Relaxed structures from a DFT study of the N-terminated rock-salt TiN(111) / MnP-type NiSi(010) junction

They can include metastable forms and reference structures, such as a clean host or a free molecule. Learned potentials proposed many of the starting structures, and made any amorphous part.

The stack (N75Ni55Si55Ti60), relaxed in r2SCAN under constraints:
245
Lattice="10.9652 0 0 0.2075 10.5021 0 0 0 35" pbc="T T F"
N 2.999 0.673 6.5
N 5.937 1.373 6.5
N 8.875 2.073 6.5
N 0.848 2.773 6.5
N 3.786 3.473 6.5
N 6.724 4.173 6.5
N 9.662 4.874 6.5
N 1.634 5.574 6.5
N 4.572 6.274 6.5
N 7.51 6.974 6.5
N 10.448 7.674 6.5
N 2.421 8.374 6.5
N 5.358 9.074 6.5
N 8.296 9.775 6.5
N 0.269 10.475 6.5
Ti 4.689 0.209 7.726
Ti 7.627 0.909 7.726
Ti 10.565 1.609 7.726
Ti 2.538 2.309 7.726
Ti 5.475 3.01 7.726
Ti 8.413 3.71 7.726
Ti 0.386 4.41 7.726
Ti 3.324 5.11 7.726
Ti 6.262 5.81 7.726
Ti 9.2 6.51 7.726
Ti 1.172 7.21 7.726
Ti 4.11 7.911 7.726
Ti 7.048 8.611 7.726
Ti 9.986 9.311 7.726
Ti 1.959 10.011 7.726
N 9.317 0.445 8.953
N 1.289 1.146 8.953
N 4.227 1.846 8.953
N 7.165 2.546 8.953
N 10.103 3.246 8.953
N 2.076 3.946 8.953
N 5.014 4.646 8.953
N 7.951 5.346 8.953
N 10.889 6.047 8.953
N 2.862 6.747 8.953
N 5.8 7.447 8.953
N 8.738 8.147 8.953
N 0.71 8.847 8.953
N 3.648 9.547 8.953
N 6.586 10.247 8.953
Ti 2.979 0.682 10.179
Ti 5.917 1.382 10.179
Ti 8.855 2.082 10.179
Ti 0.827 2.782 10.179
Ti 3.765 3.482 10.179
Ti 6.703 4.183 10.179
Ti 9.641 4.883 10.179
Ti 1.614 5.583 10.179
Ti 4.552 6.283 10.179
Ti 7.489 6.983 10.179
Ti 10.427 7.683 10.179
Ti 2.4 8.383 10.179
Ti 5.338 9.084 10.179
Ti 8.276 9.784 10.179
Ti 0.249 10.484 10.179
N 4.66 0.214 11.404
N 7.597 0.921 11.387
N 10.561 1.617 11.393
N 2.522 2.317 11.402
N 5.455 3.008 11.395
N 8.402 3.715 11.383
N 0.385 4.413 11.395
N 3.304 5.115 11.389
N 6.246 5.822 11.39
N 9.189 6.515 11.389
N 1.16 7.213 11.405
N 4.085 7.927 11.397
N 7.026 8.631 11.395
N 9.973 9.315 11.393
N 1.94 10.019 11.401
Ti 9.27 0.452 12.589
Ti 1.305 1.137 12.64
Ti 4.207 1.852 12.638
Ti 7.167 2.562 12.622
Ti 10.094 3.271 12.61
Ti 4.982 4.65 12.586
Ti 7.951 5.349 12.614
Ti 10.858 6.044 12.618
Ti 2.865 6.737 12.633
Ti 5.774 7.471 12.607
Ti 8.723 8.137 12.6
Ti 0.703 8.856 12.637
Ti 6.55 10.284 12.628
Ti 2.071 3.955 12.658
Ti 3.609 9.567 12.664
N 8.816 2.094 13.814
N 0.828 2.806 13.845
N 6.707 4.192 13.806
N 4.541 6.292 13.839
N 7.488 7.002 13.813
N 10.401 7.669 13.825
N 8.251 9.809 13.822
N 0.25 10.448 13.831
N 2.946 0.68 13.935
N 5.906 1.379 13.871
N 3.755 3.49 13.874
N 9.645 4.895 13.878
N 1.609 5.567 13.871
N 2.37 8.397 13.885
N 5.321 9.109 13.857
Ti 10.51 1.59 14.904
Ti 5.456 3.013 15.025
Ti 6.245 5.862 14.973
Ti 2.49 2.305 15.15
Ti 8.483 3.687 15.094
Ti 9.122 6.497 15.131
Ti 1.227 7.167 15.079
Ti 4.07 7.933 15.1
Ti 7.074 8.631 15.086
Ti 9.949 9.314 15.131
Ti 4.632 0.18 15.201
Ti 7.634 0.973 15.197
Ti 0.341 4.427 15.177
Ti 3.375 5.131 15.155
Ti 1.884 10.014 15.335
N 9.302 0.462 16.04
N 5.808 7.464 16.113
N 8.682 8.153 16.07
N 1.133 1.23 16.219
N 4.244 1.938 16.208
N 7.124 2.71 16.217
N 1.998 3.958 16.193
N 2.881 6.735 16.18
N 0.6 8.73 16.249
N 6.599 10.254 16.22
N 10.135 3.094 16.304
N 5.137 4.679 16.261
N 7.85 5.293 16.267
N 10.835 6.143 16.297
N 3.575 9.551 16.265
Si 6.646 4.303 17.199
Si 10.995 1.92 17.465
Si 10.941 7.567 17.485
Ni 3.273 8.039 17.63
Ni 8.516 2.919 17.709
Ni 3.882 5.565 17.736
Ni 9.365 5.661 17.669
Si 5.449 7.28 17.774
Si 7.213 9.965 17.831
Ni 9.226 0.353 17.896
Si 4.532 1.888 17.921
Si 2.009 4.263 17.886
Ni 8.702 8.203 17.944
Ni 3.662 10.439 17.968
Ni 6.376 3.044 19.213
Si 7.845 1.342 19.314
Ni 0.91 3.022 19.326
Si 4.214 3.91 19.253
Si 9.736 3.969 19.29
Ni 0.418 5.612 19.255
Ni 5.879 5.586 19.264
Si 2.598 6.507 19.317
Si 8.037 6.463 19.286
Si 10.106 9.227 19.348
Ni 5.658 0.404 19.39
Ni 0.305 0.517 19.395
Si 2.439 1.375 19.354
Ni 1.196 8.22 19.375
Ni 6.581 8.276 19.383
Si 4.407 9.029 19.442
Si 7.064 4.663 20.938
Si 10.827 7.242 20.944
Ni 8.688 8.183 20.884
Ni 3.686 0.325 21.033
Ni 9.139 0.343 20.96
Si 5.211 2.06 20.997
Si 10.638 2.071 20.993
Ni 3.04 2.94 21
Ni 8.486 2.945 21.011
Si 1.577 4.666 20.969
Ni 3.788 5.521 21.022
Ni 9.281 5.558 21.005
Si 5.309 7.225 20.997
Si 1.727 9.912 20.95
Si 7.202 9.922 20.988
Ni 3.149 8.133 21.093
Ni 0.243 0.377 22.614
Ni 5.74 0.382 22.639
Si 2.414 1.28 22.646
Si 7.914 1.286 22.64
Ni 0.983 3.025 22.649
Si 9.8 3.919 22.642
Ni 0.348 5.637 22.642
Ni 5.848 5.631 22.64
Si 8.036 6.549 22.621
Ni 1.084 8.262 22.635
Ni 6.594 8.265 22.625
Si 9.893 9.165 22.6
Ni 6.473 3.031 22.654
Si 4.333 3.909 22.656
Si 2.514 6.503 22.662
Si 4.444 9.167 22.653
Ni 3.686 0.311 24.291
Ni 9.168 0.311 24.291
Si 5.2 2.026 24.291
Si 10.682 2.026 24.291
Ni 3.046 2.928 24.291
Ni 8.528 2.928 24.291
Si 1.603 4.661 24.291
Si 7.086 4.661 24.291
Ni 3.79 5.562 24.291
Ni 9.272 5.562 24.291
Si 5.303 7.277 24.291
Si 10.786 7.277 24.291
Ni 3.149 8.179 24.291
Ni 8.632 8.179 24.291
Si 1.707 9.912 24.291
Si 7.19 9.912 24.291
Ni 0.248 0.377 25.947
Ni 5.731 0.377 25.947
Si 2.434 1.278 25.947
Si 7.917 1.278 25.947
Ni 0.992 3.011 25.947
Ni 6.475 3.011 25.947
Si 4.32 3.913 25.947
Si 9.803 3.913 25.947
Ni 0.352 5.628 25.947
Ni 5.834 5.628 25.947
Si 2.538 6.529 25.947
Si 8.021 6.529 25.947
Ni 1.096 8.262 25.947
Ni 6.578 8.262 25.947
Si 4.424 9.164 25.947
Si 9.907 9.164 25.947
Ni 3.686 0.311 27.604
Ni 9.168 0.311 27.604
Si 5.2 2.026 27.604
Si 10.682 2.026 27.604
Ni 3.046 2.928 27.604
Ni 8.528 2.928 27.604
Si 1.603 4.661 27.604
Si 7.086 4.661 27.604
Ni 3.79 5.562 27.604
Ni 9.272 5.562 27.604
Si 5.303 7.277 27.604
Si 10.786 7.277 27.604
Ni 3.149 8.179 27.604
Ni 8.632 8.179 27.604
Si 1.707 9.912 27.604
Si 7.19 9.912 27.604

The stack (N75Ni55Si55Ti60), relaxed in r2SCAN under constraints:
245
Lattice="10.9652 0 0 0.2075 10.5021 0 0 0 35" pbc="T T F"
N 2.999 0.673 6.5
N 5.937 1.373 6.5
N 8.875 2.073 6.5
N 0.848 2.773 6.5
N 3.786 3.473 6.5
N 6.724 4.173 6.5
N 9.662 4.874 6.5
N 1.634 5.574 6.5
N 4.572 6.274 6.5
N 7.51 6.974 6.5
N 10.448 7.674 6.5
N 2.421 8.374 6.5
N 5.358 9.074 6.5
N 8.296 9.775 6.5
N 0.269 10.475 6.5
Ti 4.689 0.209 7.726
Ti 7.627 0.909 7.726
Ti 10.565 1.609 7.726
Ti 2.538 2.309 7.726
Ti 5.475 3.01 7.726
Ti 8.413 3.71 7.726
Ti 0.386 4.41 7.726
Ti 3.324 5.11 7.726
Ti 6.262 5.81 7.726
Ti 9.2 6.51 7.726
Ti 1.172 7.21 7.726
Ti 4.11 7.911 7.726
Ti 7.048 8.611 7.726
Ti 9.986 9.311 7.726
Ti 1.959 10.011 7.726
N 9.317 0.445 8.953
N 1.289 1.146 8.953
N 4.227 1.846 8.953
N 7.165 2.546 8.953
N 10.103 3.246 8.953
N 2.076 3.946 8.953
N 5.014 4.646 8.953
N 7.951 5.346 8.953
N 10.889 6.047 8.953
N 2.862 6.747 8.953
N 5.8 7.447 8.953
N 8.738 8.147 8.953
N 0.71 8.847 8.953
N 3.648 9.547 8.953
N 6.586 10.247 8.953
Ti 2.979 0.682 10.179
Ti 5.917 1.382 10.179
Ti 8.855 2.082 10.179
Ti 0.827 2.782 10.179
Ti 3.765 3.482 10.179
Ti 6.703 4.183 10.179
Ti 9.641 4.883 10.179
Ti 1.614 5.583 10.179
Ti 4.552 6.283 10.179
Ti 7.489 6.983 10.179
Ti 10.427 7.683 10.179
Ti 2.4 8.383 10.179
Ti 5.338 9.084 10.179
Ti 8.276 9.784 10.179
Ti 0.249 10.484 10.179
N 4.677 0.213 11.398
N 7.615 0.914 11.402
N 10.545 1.622 11.402
N 2.514 2.309 11.386
N 5.468 3.009 11.39
N 8.407 3.71 11.408
N 0.363 4.417 11.391
N 3.299 5.119 11.385
N 6.247 5.825 11.387
N 9.185 6.518 11.399
N 1.149 7.218 11.39
N 4.088 7.925 11.392
N 7.033 8.629 11.399
N 9.966 9.326 11.399
N 1.939 10.011 11.389
Ti 9.292 0.466 12.63
Ti 1.268 1.131 12.621
Ti 4.203 1.852 12.598
Ti 7.157 2.536 12.635
Ti 2.041 3.94 12.587
Ti 5.002 4.652 12.585
Ti 7.919 5.359 12.602
Ti 10.875 6.037 12.625
Ti 2.831 6.762 12.598
Ti 5.79 7.463 12.611
Ti 8.714 8.154 12.608
Ti 0.686 8.849 12.617
Ti 3.628 9.574 12.628
Ti 6.571 10.268 12.648
Ti 10.117 3.265 12.661
N 3.763 3.478 13.776
N 6.702 4.206 13.829
N 1.586 5.567 13.84
N 4.54 6.295 13.796
N 7.474 7.003 13.833
N 10.407 7.688 13.833
N 2.383 8.373 13.842
N 2.988 0.665 13.855
N 5.891 1.39 13.866
N 8.84 2.082 13.894
N 0.818 2.791 13.875
N 9.623 4.879 13.859
N 5.317 9.115 13.861
N 8.258 9.809 13.865
N 0.252 10.494 13.856
Ti 2.52 2.295 14.994
Ti 3.333 5.108 15.006
Ti 5.509 3.03 15.102
Ti 6.208 5.832 15.127
Ti 9.212 6.504 15.099
Ti 1.126 7.224 15.145
Ti 4.118 7.885 15.084
Ti 10.026 9.346 15.096
Ti 1.974 9.965 15.138
Ti 4.69 0.248 15.19
Ti 10.544 1.607 15.155
Ti 8.362 3.708 15.159
Ti 7.021 8.649 15.183
Ti 7.665 0.909 15.34
Ti 0.453 4.404 15.267
N 4.935 4.662 16.054
N 10.828 6.04 16.118
N 5.753 7.49 16.071
N 9.353 0.44 16.177
N 1.358 1.149 16.196
N 7.136 2.608 16.157
N 10.026 3.228 16.224
N 2.224 3.885 16.196
N 7.903 5.421 16.197
N 2.814 6.672 16.157
N 8.73 8.167 16.166
N 0.694 8.863 16.183
N 3.594 9.463 16.214
N 6.514 10.282 16.215
N 4.195 2.021 16.287
Si 3.453 3.305 17.387
Ni 5.968 2.385 17.681
Ni 10.65 10.199 17.685
Si 7.388 5.809 17.819
Si 2.275 6.335 17.781
Si 9.213 8.455 17.795
Si 3.974 8.94 17.841
Si 1.468 1.091 17.922
Si 9.86 3.438 17.948
Ni 5.177 4.966 17.897
Ni 11.058 5.374 17.881
Ni 6.007 7.703 17.927
Ni 0.534 7.87 17.899
Ni 5.692 10.404 17.92
Si 10.185 1.377 19.241
Ni 2.589 2.39 19.346
Si 6.563 3.966 19.303
Si 4.772 1.562 19.389
Ni 8.09 2.357 19.388
Si 1.08 4.053 19.371
Ni 3.219 4.923 19.357
Ni 8.779 4.955 19.392
Si 4.674 6.688 19.384
Ni 8.074 7.5 19.438
Ni 2.651 7.854 19.391
Si 1.13 9.503 19.359
Ni 8.852 10.144 19.438
Ni 3.34 10.426 19.41
Si 10.252 6.749 19.453
Si 6.734 9.305 19.479
Si 7.44 0.741 20.988
Ni 0.439 2.47 21.014
Si 3.816 3.338 21.043
Si 9.262 3.356 21.05
Ni 5.329 5.044 21.002
Si 2.031 5.996 20.999
Ni 6.039 7.673 21.04
Si 1.901 0.78 21.082
Ni 5.995 2.467 21.136
Ni 10.802 5.067 21.076
Si 7.491 5.913 21.051
Ni 0.592 7.754 21.07
Si 9.39 8.604 21.069
Si 3.922 8.669 21.055
Ni 5.437 10.365 21.068
Ni 10.904 10.367 21.102
Si 4.672 1.479 22.719
Si 10.159 1.494 22.711
Ni 2.523 2.388 22.715
Ni 8.019 2.368 22.723
Si 1.091 4.114 22.697
Si 6.574 4.124 22.71
Ni 3.268 5.013 22.689
Ni 8.757 5.006 22.712
Si 4.786 6.71 22.688
Si 10.273 6.73 22.692
Ni 2.639 7.628 22.698
Ni 8.113 7.614 22.711
Si 1.203 9.37 22.714
Si 6.676 9.353 22.693
Ni 3.379 10.267 22.705
Ni 8.852 10.261 22.701
Si 1.918 0.733 24.356
Si 7.401 0.733 24.356
Ni 0.476 2.466 24.356
Ni 5.959 2.466 24.356
Si 3.804 3.367 24.356
Si 9.287 3.367 24.356
Ni 5.318 5.082 24.356
Ni 10.801 5.082 24.356
Si 2.022 5.984 24.356
Si 7.505 5.984 24.356
Ni 0.58 7.717 24.356
Ni 6.062 7.717 24.356
Si 3.908 8.618 24.356
Si 9.391 8.618 24.356
Ni 5.422 10.333 24.356
Ni 10.905 10.333 24.356
Si 4.684 1.481 26.013
Si 10.166 1.481 26.013
Ni 2.53 2.382 26.013
Ni 8.012 2.382 26.013
Si 1.087 4.115 26.013
Si 6.57 4.115 26.013
Ni 3.274 5.017 26.013
Ni 8.756 5.017 26.013
Si 4.787 6.732 26.013
Si 10.27 6.732 26.013
Ni 2.633 7.633 26.013
Ni 8.116 7.633 26.013
Si 1.191 9.366 26.013
Si 6.674 9.366 26.013
Ni 3.377 10.268 26.013
Ni 8.86 10.268 26.013
Si 1.918 0.733 27.669
Si 7.401 0.733 27.669
Ni 0.476 2.466 27.669
Ni 5.959 2.466 27.669
Si 3.804 3.367 27.669
Si 9.287 3.367 27.669
Ni 5.318 5.082 27.669
Ni 10.801 5.082 27.669
Si 2.022 5.984 27.669
Si 7.505 5.984 27.669
Ni 0.58 7.717 27.669
Ni 6.062 7.717 27.669
Si 3.908 8.618 27.669
Si 9.391 8.618 27.669
Ni 5.422 10.333 27.669
Ni 10.905 10.333 27.669

The stack (N75Ni54Si54Ti60), relaxed in r2SCAN under constraints:
243
Lattice="10.9652 0 0 0.2075 10.5021 0 0 0 35" pbc="T T F"
N 2.999 0.673 6.5
N 5.937 1.373 6.5
N 8.875 2.073 6.5
N 0.848 2.773 6.5
N 3.786 3.473 6.5
N 6.724 4.173 6.5
N 9.662 4.874 6.5
N 1.634 5.574 6.5
N 4.572 6.274 6.5
N 7.51 6.974 6.5
N 10.448 7.674 6.5
N 2.421 8.374 6.5
N 5.358 9.074 6.5
N 8.296 9.775 6.5
N 0.269 10.475 6.5
Ti 4.689 0.209 7.726
Ti 7.627 0.909 7.726
Ti 10.565 1.609 7.726
Ti 2.538 2.309 7.726
Ti 5.475 3.01 7.726
Ti 8.413 3.71 7.726
Ti 0.386 4.41 7.726
Ti 3.324 5.11 7.726
Ti 6.262 5.81 7.726
Ti 9.2 6.51 7.726
Ti 1.172 7.21 7.726
Ti 4.11 7.911 7.726
Ti 7.048 8.611 7.726
Ti 9.986 9.311 7.726
Ti 1.959 10.011 7.726
N 9.317 0.445 8.953
N 1.289 1.146 8.953
N 4.227 1.846 8.953
N 7.165 2.546 8.953
N 10.103 3.246 8.953
N 2.076 3.946 8.953
N 5.014 4.646 8.953
N 7.951 5.346 8.953
N 10.889 6.047 8.953
N 2.862 6.747 8.953
N 5.8 7.447 8.953
N 8.738 8.147 8.953
N 0.71 8.847 8.953
N 3.648 9.547 8.953
N 6.586 10.247 8.953
Ti 2.979 0.682 10.179
Ti 5.917 1.382 10.179
Ti 8.855 2.082 10.179
Ti 0.827 2.782 10.179
Ti 3.765 3.482 10.179
Ti 6.703 4.183 10.179
Ti 9.641 4.883 10.179
Ti 1.614 5.583 10.179
Ti 4.552 6.283 10.179
Ti 7.489 6.983 10.179
Ti 10.427 7.683 10.179
Ti 2.4 8.383 10.179
Ti 5.338 9.084 10.179
Ti 8.276 9.784 10.179
Ti 0.249 10.484 10.179
N 4.671 0.231 11.389
N 7.607 0.929 11.398
N 10.542 1.605 11.402
N 2.518 2.322 11.393
N 5.466 3.026 11.4
N 8.398 3.714 11.396
N 0.366 4.417 11.389
N 3.313 5.11 11.39
N 6.249 5.803 11.4
N 9.189 6.511 11.393
N 1.146 7.231 11.396
N 4.084 7.916 11.384
N 7.032 8.614 11.386
N 9.973 9.312 11.401
N 1.924 10.027 11.393
Ti 9.277 0.442 12.627
Ti 1.283 1.166 12.64
Ti 4.203 1.885 12.618
Ti 10.09 3.255 12.601
Ti 2.047 3.963 12.605
Ti 7.941 5.343 12.648
Ti 10.885 6.048 12.612
Ti 2.833 6.734 12.596
Ti 5.779 7.452 12.59
Ti 8.72 8.14 12.616
Ti 3.605 9.565 12.583
Ti 6.566 10.239 12.583
Ti 7.15 2.554 12.667
Ti 4.971 4.659 12.651
Ti 0.69 8.871 12.659
N 2.947 0.691 13.843
N 5.919 1.418 13.847
N 0.814 2.795 13.824
N 1.603 5.603 13.846
N 4.538 6.27 13.838
N 7.475 6.961 13.834
N 10.417 7.703 13.85
N 2.365 8.428 13.844
N 5.325 9.068 13.769
N 8.833 2.088 13.868
N 3.764 3.504 13.882
N 6.697 4.181 13.915
N 9.634 4.875 13.854
N 8.264 9.774 13.856
N 0.24 10.484 13.891
Ti 4.678 0.247 14.924
Ti 4.014 7.894 14.943
Ti 0.37 4.432 15.039
Ti 7.132 8.57 15.045
Ti 10.472 1.58 15.084
Ti 2.578 2.327 15.084
Ti 3.25 5.119 15.131
Ti 6.33 5.784 15.132
Ti 9.204 6.529 15.095
Ti 1.209 7.241 15.142
Ti 7.566 0.865 15.173
Ti 8.422 3.707 15.196
Ti 5.563 3.048 15.316
Ti 9.923 9.359 15.295
Ti 2.006 10.123 15.28
N 10.896 6.076 16.145
N 2.831 6.804 16.091
N 8.686 8.135 16.14
N 3.802 9.531 16.12
N 6.463 10.129 16.107
N 9.213 0.499 16.186
N 1.218 1.293 16.176
N 4.238 1.798 16.199
N 7.14 2.521 16.205
N 7.953 5.35 16.2
N 0.691 8.906 16.232
N 10.25 3.255 16.29
N 4.947 4.834 16.328
N 1.985 3.851 16.356
N 5.629 7.509 16.389
Si 5.414 9.153 17.082
Si 0.791 2.731 17.195
Si 4.957 6.244 17.549
Ni 8.192 1.67 17.567
Ni 8.306 6.907 17.592
Ni 8.845 4.363 17.734
Ni 3.375 4.547 17.721
Si 10.413 6.066 17.786
Si 4.218 1.279 17.863
Si 1.23 8.809 17.88
Ni 2.736 7.046 17.976
Ni 3.347 9.734 17.99
Si 7.575 0.325 19.247
Ni 5.567 9.896 19.208
Si 1.781 0.36 19.294
Ni 6.003 1.951 19.327
Si 9.22 2.719 19.301
Ni 5.375 4.698 19.347
Si 1.992 5.352 19.303
Si 7.601 5.391 19.314
Si 9.283 8.045 19.308
Ni 0.454 2.1 19.376
Si 3.853 3.01 19.352
Ni 10.767 4.558 19.42
Ni 6.201 7.147 19.389
Ni 0.544 7.175 19.369
Si 4.118 8.086 19.379
Ni 10.862 9.752 19.492
Si 4.752 0.988 20.942
Si 6.567 3.584 20.918
Ni 2.683 7.085 20.904
Si 6.71 8.865 20.909
Ni 3.41 9.792 20.864
Ni 8.855 9.759 20.939
Si 10.169 0.999 20.952
Ni 2.598 1.894 20.981
Si 1.128 3.61 20.987
Ni 3.297 4.519 21.049
Ni 8.751 4.457 21.05
Si 4.847 6.218 21.004
Si 10.238 6.209 21.017
Si 1.258 8.837 20.991
Ni 8.014 1.871 21.101
Ni 8.124 7.085 21.068
Si 1.984 0.221 22.591
Si 7.41 0.189 22.62
Ni 0.518 1.949 22.625
Ni 5.974 1.951 22.649
Si 3.847 2.845 22.645
Ni 5.343 4.57 22.63
Ni 10.829 4.578 22.635
Si 2.037 5.493 22.641
Ni 0.612 7.219 22.628
Ni 6.075 7.227 22.649
Si 3.908 8.128 22.587
Si 9.426 8.125 22.628
Ni 5.441 9.821 22.596
Ni 10.949 9.832 22.598
Si 9.345 2.848 22.666
Si 7.493 5.458 22.655
Si 4.709 0.968 24.279
Si 10.191 0.968 24.279
Ni 2.555 1.869 24.279
Ni 8.037 1.869 24.279
Si 1.112 3.602 24.279
Si 6.595 3.602 24.279
Ni 3.299 4.504 24.279
Ni 8.781 4.504 24.279
Si 4.813 6.219 24.279
Si 10.295 6.219 24.279
Ni 2.658 7.12 24.279
Ni 8.141 7.12 24.279
Si 1.216 8.853 24.279
Si 6.699 8.853 24.279
Ni 3.402 9.755 24.279
Ni 8.885 9.755 24.279
Si 1.943 0.22 25.936
Si 7.426 0.22 25.936
Ni 0.501 1.953 25.936
Ni 5.984 1.953 25.936
Si 3.83 2.854 25.936
Si 9.312 2.854 25.936
Ni 5.343 4.569 25.936
Ni 10.826 4.569 25.936
Si 2.047 5.471 25.936
Si 7.53 5.471 25.936
Ni 0.605 7.204 25.936
Ni 6.087 7.204 25.936
Si 3.933 8.105 25.936
Si 9.416 8.105 25.936
Ni 5.447 9.82 25.936
Ni 10.93 9.82 25.936
Si 4.709 0.968 27.592
Si 10.191 0.968 27.592
Ni 2.555 1.869 27.592
Ni 8.037 1.869 27.592
Si 1.112 3.602 27.592
Si 6.595 3.602 27.592
Ni 3.299 4.504 27.592
Ni 8.781 4.504 27.592
Si 4.813 6.219 27.592
Si 10.295 6.219 27.592
Ni 2.658 7.12 27.592
Ni 8.141 7.12 27.592
Si 1.216 8.853 27.592
Si 6.699 8.853 27.592
Ni 3.402 9.755 27.592
Ni 8.885 9.755 27.592
